Relaxed surfaces of Ga5Sb3Te3 (Pmm2)

Miller indices refer to the conventional cell with roughly a = 4.3 Å, b = 12.8 Å, c = 6.1 Å. A slab's termination, or an adsorbate's site, needn't be the most stable one. Unless it was free, the lattice is the bulk crystal's, which may come from another functional.

A (010) slab (10 Ga, 6 Sb and 6 Te atoms), relaxed in r2SCAN+rVV10:
22
Lattice="4.2529 0 0 0 12.1496 0 0 0 27.0285" pbc="T T F"
Te 0 7.944 7.378
Te 2.126 4.481 9.025
Te 2.126 10.159 8.96
Ga 0 6.155 9.122
Ga 0 11.548 9.837
Sb 0 1.637 11.238
Ga 2.126 3.193 11.329
Sb 0 7.439 11.417
Ga 2.126 8.954 11.38
Ga 0 0.046 13.353
Sb 2.126 10.644 13.409
Sb 2.126 4.569 13.62
Ga 0 6.121 13.675
Sb 0 1.364 15.611
Ga 2.126 2.879 15.648
Ga 2.126 9.268 15.7
Sb 0 7.712 15.791
Ga 0 5.474 17.191
Ga 0 0.08 17.907
Te 2.126 10.555 18.003
Te 2.126 4.085 18.068
Te 0 1.87 19.65

A (010) slab with H added as an adsorbate (20 Ga, 1 H, 12 Sb and 12 Te atoms), relaxed in r2SCAN+rVV10 with the first 26 atoms held:
45
Lattice="8.5058 0 0 0 12.1496 0 0 0 27.0285" pbc="T T F"
Te 0 7.944 6.128
Te 4.253 7.944 6.128
Te 2.126 10.159 7.71
Te 6.379 10.159 7.71
Te 2.126 4.481 7.775
Te 6.379 4.481 7.775
Ga 0 6.155 7.872
Ga 4.253 6.155 7.872
Ga 0 11.548 8.587
Ga 4.253 11.548 8.587
Sb 0 1.637 9.988
Sb 4.253 1.637 9.988
Ga 2.126 3.193 10.079
Ga 6.379 3.193 10.079
Ga 2.126 8.954 10.13
Ga 6.379 8.954 10.13
Sb 0 7.439 10.167
Sb 4.253 7.439 10.167
Ga 0 0.046 12.103
Ga 4.253 0.046 12.103
Sb 2.126 10.644 12.159
Sb 6.379 10.644 12.159
Sb 2.126 4.569 12.37
Sb 6.379 4.569 12.37
Ga 0 6.121 12.425
Ga 4.253 6.121 12.425
Ga 6.386 9.086 14.299
Sb 8.487 1.372 14.38
Sb 4.269 1.454 14.386
Ga 2.124 9.264 14.443
Ga 2.084 2.943 14.471
Ga 6.422 2.981 14.48
Sb 0.049 7.635 14.524
Sb 4.213 7.662 14.562
Ga 4.254 5.155 15.503
Ga 4.404 12.075 16.539
Ga 0.032 6.05 16.638
Te 6.377 10.288 16.615
Ga 8.353 12.068 16.577
Te 6.509 4.361 16.749
Te 2.021 4.269 16.77
Te 2.127 10.604 16.783
H 0.07 6.833 17.978
Te 4.974 1.292 18.67
Te 7.753 1.189 18.759

A (010) slab (20 Ga, 12 Sb and 12 Te atoms), relaxed in r2SCAN+rVV10 with the first 26 atoms held:
44
Lattice="8.5058 0 0 0 12.1496 0 0 0 27.0285" pbc="T T F"
Te 0 7.944 6.128
Te 4.253 7.944 6.128
Te 2.126 10.159 7.71
Te 6.379 10.159 7.71
Te 2.126 4.481 7.775
Te 6.379 4.481 7.775
Ga 0 6.155 7.872
Ga 4.253 6.155 7.872
Ga 0 11.548 8.587
Ga 4.253 11.548 8.587
Sb 0 1.637 9.988
Sb 4.253 1.637 9.988
Ga 2.126 3.193 10.079
Ga 6.379 3.193 10.079
Ga 2.126 8.954 10.13
Ga 6.379 8.954 10.13
Sb 0 7.439 10.167
Sb 4.253 7.439 10.167
Ga 0 0.046 12.103
Ga 4.253 0.046 12.103
Sb 2.126 10.644 12.159
Sb 6.379 10.644 12.159
Sb 2.126 4.569 12.37
Sb 6.379 4.569 12.37
Ga 0 6.121 12.425
Ga 4.253 6.121 12.425
Ga 6.485 9.069 14.287
Sb 4.264 1.425 14.386
Sb 8.49 1.421 14.386
Ga 1.99 9.236 14.425
Ga 2.123 2.959 14.465
Ga 6.375 2.986 14.467
Sb 4.199 7.752 14.49
Sb 0.026 7.51 14.64
Ga 4.217 5.652 16.024
Te 6.378 10.297 16.599
Ga 4.395 12.088 16.562
Ga 8.354 12.068 16.554
Te 2.081 4.375 16.711
Te 6.385 4.454 16.676
Te 2.12 10.598 16.765
Ga 8.5 6.431 17.309
Te 7.757 1.421 18.588
Te 5.003 1.127 18.791
